Relaxed structures from a DFT study of these cases:
- B in place of one Ti atom 1.0 Å below the Si-terminated C49-TiSi2(021) surface; axes a < c < b
- B in place of one Ti atom 1.3 Å below the Si-terminated C49-TiSi2(021) surface; axes a < c < b
- B in place of one Ti atom 4.2 Å below the Si-terminated C49-TiSi2(021) surface; axes a < c < b
- B in place of one Ti atom 4.5 Å below the Si-terminated C49-TiSi2(021) surface; axes a < c < b

They can include metastable forms, forms that only their symmetry keeps from distorting, and reference structures, such as a clean host or a free molecule. Many lattices were held, and may come from another functional. Learned potentials proposed many of the starting structures, and made any amorphous part.

A slab (1 B, 48 Si and 23 Ti atoms), relaxed in rev-vdW-DF2 with the first 24 atoms held:
72
Lattice="9.3262 0 0 -3.2944 8.7249 0 0 0 25.3" pbc="T T F"
Si 5.663 0.383 5.5
Si 7.674 3.291 5.5
Si 0.358 6.2 5.5
Si 3.088 2.163 5.871
Si 5.099 5.072 5.871
Si -2.217 7.98 5.871
Ti 8.273 0.728 6.526
Ti 0.958 3.636 6.526
Ti 2.968 6.545 6.526
Ti 5.544 2.615 6.798
Ti -1.771 5.523 6.798
Ti 0.239 8.431 6.798
Si 1.403 1.179 7.454
Si 3.414 4.087 7.454
Si 5.425 6.996 7.454
Si 6.144 0.051 7.824
Si 8.154 2.959 7.824
Si 0.839 5.868 7.824
Si 4.296 1.328 8.66
Si 6.307 4.237 8.66
Si -1.009 7.145 8.66
Si 9.037 0.2 9.031
Si 1.721 3.109 9.031
Si 3.732 6.017 9.031
Ti 6.914 1.671 9.693
Ti -0.405 4.579 9.701
Ti 1.607 7.484 9.693
Ti 2.181 0.651 10.004
Ti 4.184 3.548 10.007
Ti 6.193 6.46 10.006
Si 0.045 2.12 10.634
Si 2.056 5.027 10.635
Si 4.059 7.937 10.627
Si 4.791 0.99 10.995
Si 6.786 3.897 10.994
Si -0.522 6.811 10.988
Si -2.348 8.085 11.839
Si 2.96 2.252 11.876
Si 4.96 5.148 11.861
Si 7.668 1.148 12.219
Si 0.35 4.056 12.229
Si 2.365 6.96 12.233
Ti 0.252 8.427 12.846
Ti 5.551 2.584 12.883
Ti -1.77 5.53 12.855
Ti 0.817 1.594 13.137
Ti 2.823 4.496 13.145
Ti 4.854 7.385 13.07
Si 8 3.05 13.83
Si 0.702 5.979 13.827
Si 6.078 0.091 13.928
Si 3.462 1.862 14.23
Si 5.49 4.804 14.206
Si -1.891 7.765 14.168
Si 8.778 0.263 14.941
Si 1.605 3.193 14.988
Si 3.688 6.126 15.027
Si 0.803 7.951 15.439
Si 6.254 2.101 15.517
Si -1.044 5.019 15.489
Ti 2 0.685 16.021
Ti 4.13 3.594 15.974
Ti 6.137 6.535 15.956
B 5.877 0.094 16.104
Ti -0.527 2.524 16.281
Ti 1.475 5.461 16.284
Si 4.407 1.192 16.972
Si 6.654 3.975 17.026
Si -0.658 6.886 17.053
Si 3.473 7.275 17.106
Si 8.797 0.063 17.264
Si 1.829 3.098 17.314

A slab (1 B, 48 Si and 23 Ti atoms), relaxed in rev-vdW-DF2 with the first 24 atoms held:
72
Lattice="9.3262 0 0 -3.2944 8.7249 0 0 0 25.3" pbc="T T F"
Si 5.663 0.383 5.5
Si 7.674 3.291 5.5
Si 0.358 6.2 5.5
Si 3.088 2.163 5.871
Si 5.099 5.072 5.871
Si -2.217 7.98 5.871
Ti 8.273 0.728 6.526
Ti 0.958 3.636 6.526
Ti 2.968 6.545 6.526
Ti 5.544 2.615 6.798
Ti -1.771 5.523 6.798
Ti 0.239 8.431 6.798
Si 1.403 1.179 7.454
Si 3.414 4.087 7.454
Si 5.425 6.996 7.454
Si 6.144 0.051 7.824
Si 8.154 2.959 7.824
Si 0.839 5.868 7.824
Si 4.296 1.328 8.66
Si 6.307 4.237 8.66
Si -1.009 7.145 8.66
Si 9.037 0.2 9.031
Si 1.721 3.109 9.031
Si 3.732 6.017 9.031
Ti 6.915 1.669 9.694
Ti -0.405 4.579 9.702
Ti 1.608 7.483 9.695
Ti 2.179 0.649 10.006
Ti 4.184 3.549 10.006
Ti 6.196 6.462 10.01
Si 0.044 2.118 10.633
Si 2.056 5.027 10.633
Si 4.064 7.936 10.632
Si 4.788 0.988 10.994
Si 6.785 3.897 10.99
Si -0.522 6.817 10.99
Si 2.955 2.255 11.862
Si 4.958 5.152 11.859
Si -2.342 8.084 11.86
Si 7.676 1.145 12.224
Si 0.349 4.057 12.223
Si 2.368 6.957 12.224
Ti -1.772 5.523 12.846
Ti 5.558 2.585 12.872
Ti 0.272 8.429 12.872
Ti 0.817 1.594 13.139
Ti 2.819 4.489 13.139
Ti 4.856 7.389 13.092
Si 8.008 3.051 13.826
Si 0.701 5.972 13.826
Si 6.082 0.094 13.915
Si 3.482 1.891 14.203
Si 5.483 4.802 14.201
Si -1.828 7.716 14.202
Si 8.916 0.235 14.999
Si 1.616 3.18 14.979
Si 3.656 6.117 15
Si 6.249 2.159 15.48
Si -1.052 5.026 15.481
Si 0.919 7.934 15.482
Ti 6.12 6.514 15.946
Ti 2.11 0.685 15.977
Ti 4.125 3.603 15.976
B 5.977 0.173 16.19
Ti -0.54 2.558 16.267
Ti 1.437 5.418 16.267
Si 4.439 1.232 16.985
Si 6.64 4.01 17.02
Si -0.679 6.913 17.019
Si 7.95 0.22 17.171
Si 3.317 7.038 17.167
Si 1.805 3.051 17.311

A slab (1 B, 48 Si and 23 Ti atoms), relaxed in rev-vdW-DF2 with the first 24 atoms held:
72
Lattice="9.3262 0 0 -3.2944 8.7249 0 0 0 25.3" pbc="T T F"
Si 5.663 0.383 5.5
Si 7.674 3.291 5.5
Si 0.358 6.2 5.5
Si 3.088 2.163 5.871
Si 5.099 5.072 5.871
Si -2.217 7.98 5.871
Ti 8.273 0.728 6.526
Ti 0.958 3.636 6.526
Ti 2.968 6.545 6.526
Ti 5.544 2.615 6.798
Ti -1.771 5.523 6.798
Ti 0.239 8.431 6.798
Si 1.403 1.179 7.454
Si 3.414 4.087 7.454
Si 5.425 6.996 7.454
Si 6.144 0.051 7.824
Si 8.154 2.959 7.824
Si 0.839 5.868 7.824
Si 4.296 1.328 8.66
Si 6.307 4.237 8.66
Si -1.009 7.145 8.66
Si 9.037 0.2 9.031
Si 1.721 3.109 9.031
Si 3.732 6.017 9.031
Ti 6.911 1.665 9.7
Ti -0.404 4.581 9.703
Ti 1.609 7.485 9.706
Ti 2.177 0.648 10.011
Ti 4.188 3.554 10.005
Ti 6.196 6.46 10.013
Si 0.039 2.117 10.627
Si 2.058 5.029 10.637
Si 4.068 7.93 10.629
Si 4.78 0.997 10.989
Si 6.784 3.898 10.988
Si -0.529 6.82 10.988
Si 2.944 2.276 11.843
Si 4.952 5.154 11.864
Si -2.359 8.087 11.858
Si 7.659 1.138 12.226
Si 0.342 4.055 12.21
Si 2.377 6.963 12.24
Ti -1.781 5.53 12.845
Ti 5.548 2.596 12.861
Ti 0.269 8.429 12.864
Ti 0.804 1.606 13.119
Ti 4.841 7.38 13.128
Ti 2.823 4.506 13.152
Si 7.996 3.074 13.814
Si 0.689 5.944 13.804
Si 6.027 0.138 13.917
Si 3.432 1.923 14.17
Si 5.475 4.774 14.196
Si -1.819 7.72 14.19
Si 8.992 0.35 15
Si 1.59 3.208 14.993
Si 3.656 5.953 15.243
B 4.087 7.901 15.345
Si 0.767 7.879 15.399
Si 6.286 2.165 15.48
Si -1.062 5.021 15.471
Ti 6.147 6.507 15.933
Ti 2.103 0.699 15.978
Ti 4.146 3.531 15.986
Ti -0.559 2.558 16.293
Ti 1.389 5.453 16.29
Si 4.568 1.037 16.904
Si 6.649 4.03 17.003
Si -0.741 6.898 17.026
Si 2.683 7.729 16.959
Si 5.012 8.69 17.215
Si 1.814 3.048 17.32

A slab (1 B, 48 Si and 23 Ti atoms), relaxed in rev-vdW-DF2 with the first 24 atoms held:
72
Lattice="9.3262 0 0 -3.2944 8.7249 0 0 0 25.3" pbc="T T F"
Si 5.663 0.383 5.5
Si 7.674 3.291 5.5
Si 0.358 6.2 5.5
Si 3.088 2.163 5.871
Si 5.099 5.072 5.871
Si -2.217 7.98 5.871
Ti 8.273 0.728 6.526
Ti 0.958 3.636 6.526
Ti 2.968 6.545 6.526
Ti 5.544 2.615 6.798
Ti -1.771 5.523 6.798
Ti 0.239 8.431 6.798
Si 1.403 1.179 7.454
Si 3.414 4.087 7.454
Si 5.425 6.996 7.454
Si 6.144 0.051 7.824
Si 8.154 2.959 7.824
Si 0.839 5.868 7.824
Si 4.296 1.328 8.66
Si 6.307 4.237 8.66
Si -1.009 7.145 8.66
Si 9.037 0.2 9.031
Si 1.721 3.109 9.031
Si 3.732 6.017 9.031
Ti 6.906 1.666 9.696
Ti -0.401 4.577 9.704
Ti 1.605 7.485 9.696
Ti 2.169 0.64 10.009
Ti 4.187 3.553 9.995
Ti 6.201 6.47 10.013
Si 0.044 2.112 10.628
Si 2.063 5.028 10.632
Si 4.07 7.936 10.639
Si 4.776 0.994 10.993
Si 6.79 3.897 10.984
Si -0.532 6.812 10.984
Si 2.935 2.265 11.841
Si 4.97 5.163 11.857
Si -2.311 8.046 11.958
Si 7.676 1.16 12.22
Si 0.353 4.049 12.215
Si 2.357 6.964 12.223
Ti -1.769 5.505 12.838
Ti 0.23 8.418 12.847
Ti 5.527 2.64 12.85
Ti 0.791 1.611 13.127
Ti 2.836 4.495 13.131
Ti 4.825 7.397 13.127
Si 6.012 0.205 13.805
Si 7.978 3.093 13.84
Si 0.677 5.958 13.805
Si 3.456 1.882 14.153
Si 5.467 4.915 14.233
Si -1.795 7.493 14.401
Si 9.018 0.163 15.017
Si 1.6 3.188 14.96
Si 3.554 6.161 14.989
Si 6.302 2.124 15.43
Si 1.04 7.95 15.381
Si -1.111 5.048 15.532
Ti 2.175 0.686 15.963
Ti 4.081 3.519 15.965
Ti -0.484 2.422 16.195
Ti 1.404 5.432 16.24
Ti 3.514 8.365 16.264
Si 5.975 5.167 16.72
Si 4.71 1.088 16.994
Si -0.464 7.072 17.007
B 5.277 7.027 17.126
Si 1.808 3.01 17.281
Si 9.232 0.136 17.396
Si 3.65 5.846 17.395

A slab (1 B, 48 Si and 23 Ti atoms), relaxed in rev-vdW-DF2 with the first 24 atoms held:
72
Lattice="9.3262 0 0 -3.2944 8.7249 0 0 0 25.3" pbc="T T F"
Si 5.663 0.383 5.5
Si 7.674 3.291 5.5
Si 0.358 6.2 5.5
Si 3.088 2.163 5.871
Si 5.099 5.072 5.871
Si -2.217 7.98 5.871
Ti 8.273 0.728 6.526
Ti 0.958 3.636 6.526
Ti 2.968 6.545 6.526
Ti 5.544 2.615 6.798
Ti -1.771 5.523 6.798
Ti 0.239 8.431 6.798
Si 1.403 1.179 7.454
Si 3.414 4.087 7.454
Si 5.425 6.996 7.454
Si 6.144 0.051 7.824
Si 8.154 2.959 7.824
Si 0.839 5.868 7.824
Si 4.296 1.328 8.66
Si 6.307 4.237 8.66
Si -1.009 7.145 8.66
Si 9.037 0.2 9.031
Si 1.721 3.109 9.031
Si 3.732 6.017 9.031
Ti 6.915 1.666 9.696
Ti -0.401 4.574 9.71
Ti 1.608 7.486 9.704
Ti 2.177 0.642 9.998
Ti 4.187 3.563 10.01
Ti 6.192 6.46 10.013
Si 0.055 2.109 10.627
Si 2.061 5.026 10.633
Si 4.067 7.929 10.645
Si 4.77 0.995 10.989
Si 6.784 3.905 10.978
Si -0.527 6.815 10.983
Si 2.933 2.27 11.848
Si 4.985 5.153 11.928
Si -2.357 8.074 11.859
Si 7.69 1.165 12.213
Si 0.365 4.05 12.215
Si 2.349 6.941 12.221
Ti 5.546 2.628 12.823
Ti -1.77 5.52 12.812
Ti 0.194 8.432 12.855
Ti 0.811 1.575 13.144
Ti 2.81 4.506 13.148
Ti 4.838 7.428 13.159
Si 6.002 0.149 13.743
Si 8.014 3.096 13.802
Si 0.631 5.943 13.84
Si 3.481 1.916 14.158
Si 5.636 4.836 14.321
Si -1.967 7.657 14.261
Si 1.635 3.186 14.99
Si 3.736 6.042 15.081
Si 8.88 0.373 15.154
Si 6.316 2.057 15.31
Si 1.042 7.905 15.29
Si -1.156 5.159 15.579
Ti 2.204 0.677 15.953
Ti 4.16 3.526 16.008
Ti -0.547 2.684 16.238
Ti 1.545 5.442 16.246
Ti 3.41 8.332 16.182
B -1.851 7.026 16.299
Si 5.575 7.118 16.752
Si 4.622 0.963 17.027
Si 6.513 3.513 17.15
Si 1.812 2.976 17.313
Si -0.096 7.279 17.302
Si 3.776 5.788 17.496

A slab (1 B, 48 Si and 23 Ti atoms), relaxed in rev-vdW-DF2 with the first 24 atoms held:
72
Lattice="9.3262 0 0 -3.2944 8.7249 0 0 0 25.3" pbc="T T F"
Si 5.663 0.383 5.5
Si 7.674 3.291 5.5
Si 0.358 6.2 5.5
Si 3.088 2.163 5.871
Si 5.099 5.072 5.871
Si -2.217 7.98 5.871
Ti 8.273 0.728 6.526
Ti 0.958 3.636 6.526
Ti 2.968 6.545 6.526
Ti 5.544 2.615 6.798
Ti -1.771 5.523 6.798
Ti 0.239 8.431 6.798
Si 1.403 1.179 7.454
Si 3.414 4.087 7.454
Si 5.425 6.996 7.454
Si 6.144 0.051 7.824
Si 8.154 2.959 7.824
Si 0.839 5.868 7.824
Si 4.296 1.328 8.66
Si 6.307 4.237 8.66
Si -1.009 7.145 8.66
Si 9.037 0.2 9.031
Si 1.721 3.109 9.031
Si 3.732 6.017 9.031
Ti 6.916 1.667 9.704
Ti -0.401 4.573 9.713
Ti 1.609 7.488 9.705
Ti 2.181 0.647 9.996
Ti 4.185 3.557 10.012
Ti 6.192 6.458 10.001
Si 0.051 2.11 10.633
Si 2.064 5.023 10.636
Si 4.066 7.935 10.633
Si 4.778 1.006 10.998
Si 6.783 3.908 10.988
Si -0.529 6.815 10.983
Si -2.38 8.092 11.805
Si 2.938 2.256 11.871
Si 4.977 5.169 11.893
Si 7.667 1.161 12.232
Si 0.364 4.036 12.224
Si 2.364 6.961 12.218
Ti -1.759 5.514 12.828
Ti 0.223 8.422 12.847
Ti 5.538 2.666 12.867
Ti 4.837 7.437 13.132
Ti 0.803 1.546 13.158
Ti 2.828 4.5 13.151
Si 5.989 0.172 13.781
Si 8.009 3.067 13.81
Si 0.68 5.964 13.805
Si -1.937 7.72 14.127
Si 3.501 1.887 14.196
Si 5.556 4.981 14.308
Si 1.634 3.146 14.973
Si 3.576 6.179 14.96
Si 8.937 0.225 15.234
Si 6.272 2.101 15.418
Si 0.989 7.927 15.401
Si -0.991 5.039 15.458
Ti 2.166 0.651 15.985
Ti 4.138 3.609 15.982
Ti -0.535 2.611 16.209
Ti 1.504 5.349 16.232
Ti 3.384 8.374 16.232
Si -2.502 6.978 16.432
B 5.565 5.404 16.591
Si 4.659 1.086 17.021
Si 6.694 3.757 17.137
Si -0.285 6.992 17.242
Si 1.816 2.939 17.301
Si 3.75 5.961 17.343

A slab (1 B, 48 Si and 23 Ti atoms), relaxed in rev-vdW-DF2 with the first 24 atoms held:
72
Lattice="9.3262 0 0 -3.2944 8.7249 0 0 0 25.3" pbc="T T F"
Si 5.663 0.383 5.5
Si 7.674 3.291 5.5
Si 0.358 6.2 5.5
Si 3.088 2.163 5.871
Si 5.099 5.072 5.871
Si -2.217 7.98 5.871
Ti 8.273 0.728 6.526
Ti 0.958 3.636 6.526
Ti 2.968 6.545 6.526
Ti 5.544 2.615 6.798
Ti -1.771 5.523 6.798
Ti 0.239 8.431 6.798
Si 1.403 1.179 7.454
Si 3.414 4.087 7.454
Si 5.425 6.996 7.454
Si 6.144 0.051 7.824
Si 8.154 2.959 7.824
Si 0.839 5.868 7.824
Si 4.296 1.328 8.66
Si 6.307 4.237 8.66
Si -1.009 7.145 8.66
Si 9.037 0.2 9.031
Si 1.721 3.109 9.031
Si 3.732 6.017 9.031
Ti 6.926 1.656 9.709
Ti -0.429 4.594 9.694
Ti 1.624 7.477 9.709
Ti 2.173 0.641 10.013
Ti 4.189 3.557 10.013
Ti 6.202 6.458 9.989
Si 0.05 2.14 10.619
Si 2.036 5.014 10.619
Si 4.123 7.895 10.694
Si 4.793 0.985 10.972
Si 6.726 3.915 10.994
Si -0.559 6.865 10.994
Si 2.982 2.237 11.857
Si 4.906 5.327 11.89
Si -2.521 8.069 11.892
Si 7.74 1.112 12.248
Si 0.328 4.072 12.211
Si 2.418 6.907 12.246
Ti -1.795 5.539 12.821
Ti 5.589 2.549 12.86
Ti 0.316 8.413 12.86
Ti 0.852 1.625 13.099
Ti 2.802 4.446 13.099
Si 5.973 0.169 13.848
Si 7.994 3.075 13.824
Si 0.673 5.977 13.824
Si 5.48 4.771 14.147
Si -1.799 7.728 14.149
Si 3.474 1.897 14.209
B 4.257 7.803 14.427
Si 8.956 0.341 14.956
Si 1.605 3.188 14.998
Si 3.57 6.043 14.955
Si 6.252 2.153 15.527
Si -1.086 5.048 15.451
Si 0.921 7.932 15.527
Ti 6.049 6.564 15.888
Ti 2.072 0.689 15.984
Ti 4.109 3.634 15.984
Ti -0.57 2.574 16.297
Ti 1.411 5.439 16.296
Ti 3.427 8.377 16.426
Si 4.596 1.121 17.033
Si 6.633 4.054 17.024
Si -0.724 6.904 17.024
Si 9.148 0.169 17.316
Si 1.832 3.032 17.311
Si 3.801 5.923 17.316

A slab (1 B, 48 Si and 23 Ti atoms), relaxed in rev-vdW-DF2 with the first 24 atoms held:
72
Lattice="9.3262 0 0 -3.2944 8.7249 0 0 0 25.3" pbc="T T F"
Si 5.663 0.383 5.5
Si 7.674 3.291 5.5
Si 0.358 6.2 5.5
Si 3.088 2.163 5.871
Si 5.099 5.072 5.871
Si -2.217 7.98 5.871
Ti 8.273 0.728 6.526
Ti 0.958 3.636 6.526
Ti 2.968 6.545 6.526
Ti 5.544 2.615 6.798
Ti -1.771 5.523 6.798
Ti 0.239 8.431 6.798
Si 1.403 1.179 7.454
Si 3.414 4.087 7.454
Si 5.425 6.996 7.454
Si 6.144 0.051 7.824
Si 8.154 2.959 7.824
Si 0.839 5.868 7.824
Si 4.296 1.328 8.66
Si 6.307 4.237 8.66
Si -1.009 7.145 8.66
Si 9.037 0.2 9.031
Si 1.721 3.109 9.031
Si 3.732 6.017 9.031
Ti 6.921 1.656 9.709
Ti -0.422 4.593 9.697
Ti 1.625 7.48 9.702
Ti 2.175 0.642 10.017
Ti 4.187 3.553 10.013
Ti 6.202 6.46 9.979
Si 0.039 2.132 10.642
Si 2.042 5.022 10.626
Si 4.123 7.9 10.697
Si 4.779 0.99 10.986
Si 6.737 3.92 10.993
Si -0.559 6.86 10.993
Si 2.964 2.245 11.881
Si 4.923 5.33 11.865
Si -2.509 8.052 11.877
Si 7.695 1.102 12.243
Si 0.342 4.073 12.215
Si 2.43 6.94 12.212
Ti -1.773 5.534 12.828
Ti 5.56 2.583 12.857
Ti 0.26 8.432 12.876
Ti 0.798 1.595 13.14
Ti 2.816 4.49 13.119
Si 7.991 3.082 13.798
Si 0.677 6.054 13.849
Si 5.971 0.076 13.868
Si 5.442 4.855 14.14
Si 3.496 1.897 14.231
Si -1.911 7.737 14.172
Si 3.614 6.224 14.844
Si 8.778 0.211 14.881
Si 1.633 3.194 15.014
B 1.14 7.803 15.009
Si 6.294 2.088 15.41
Si -1.016 5.027 15.397
Ti 2.134 0.658 15.999
Ti 4.143 3.649 16.008
Ti 6.088 6.496 15.991
Ti 1.483 5.501 16.233
Ti -0.527 2.514 16.269
Ti 3.382 8.321 16.284
Si 6.686 3.964 16.962
Si 0.841 7.988 16.989
Si 9.144 0.145 17.224
Si 4.745 1.499 17.219
Si 3.831 5.927 17.218
Si -1.04 6.651 17.245
Si 1.84 3.037 17.328

A slab (1 B, 48 Si and 23 Ti atoms), relaxed in rev-vdW-DF2 with the first 24 atoms held:
72
Lattice="9.3262 0 0 -3.2944 8.7249 0 0 0 25.3" pbc="T T F"
Si 5.663 0.383 5.5
Si 7.674 3.291 5.5
Si 0.358 6.2 5.5
Si 3.088 2.163 5.871
Si 5.099 5.072 5.871
Si -2.217 7.98 5.871
Ti 8.273 0.728 6.526
Ti 0.958 3.636 6.526
Ti 2.968 6.545 6.526
Ti 5.544 2.615 6.798
Ti -1.771 5.523 6.798
Ti 0.239 8.431 6.798
Si 1.403 1.179 7.454
Si 3.414 4.087 7.454
Si 5.425 6.996 7.454
Si 6.144 0.051 7.824
Si 8.154 2.959 7.824
Si 0.839 5.868 7.824
Si 4.296 1.328 8.66
Si 6.307 4.237 8.66
Si -1.009 7.145 8.66
Si 9.037 0.2 9.031
Si 1.721 3.109 9.031
Si 3.732 6.017 9.031
Ti 6.881 1.683 9.683
Ti -0.428 4.601 9.683
Ti 1.609 7.484 9.661
Ti 2.172 0.647 9.996
Ti 4.173 3.553 10
Ti 6.192 6.475 10
Si 0.028 2.13 10.638
Si 2.04 5.021 10.608
Si 4.066 7.951 10.608
Si 4.737 0.902 11.046
Si 6.765 3.919 10.972
Si -0.455 6.883 11.046
Si 4.917 5.197 11.825
Si 2.971 2.212 11.916
Si -2.304 8.072 11.916
Si 2.303 7.004 12.138
Si 7.636 1.149 12.203
Si 0.339 4.084 12.203
Ti 5.532 2.627 12.818
Ti -1.788 5.529 12.818
Ti 0.793 1.601 13.128
Ti 2.782 4.56 13.102
Ti 4.759 7.42 13.102
Si 5.789 0.117 13.833
Si 8 3.066 13.776
Si 0.651 6.176 13.833
Si 3.561 1.67 14.169
Si 5.455 4.825 14.153
Si -1.589 7.712 14.169
B 0.626 8.164 14.701
Si 9.018 0.2 14.972
Si 1.714 3.126 14.972
Si 3.599 6.108 14.974
Si 6.318 2.056 15.378
Si -0.976 4.996 15.378
Ti 2.183 0.64 16.019
Ti 4.156 3.587 15.961
Ti 6.155 6.478 15.961
Ti -0.495 2.491 16.216
Ti 1.491 5.403 16.27
Ti 3.514 8.33 16.27
Si 0.924 7.958 16.754
Si 6.721 3.95 16.944
Si 4.825 1.454 17.248
Si -0.939 6.605 17.247
Si 9.2 0.104 17.297
Si 1.868 2.989 17.297
Si 3.889 5.908 17.28
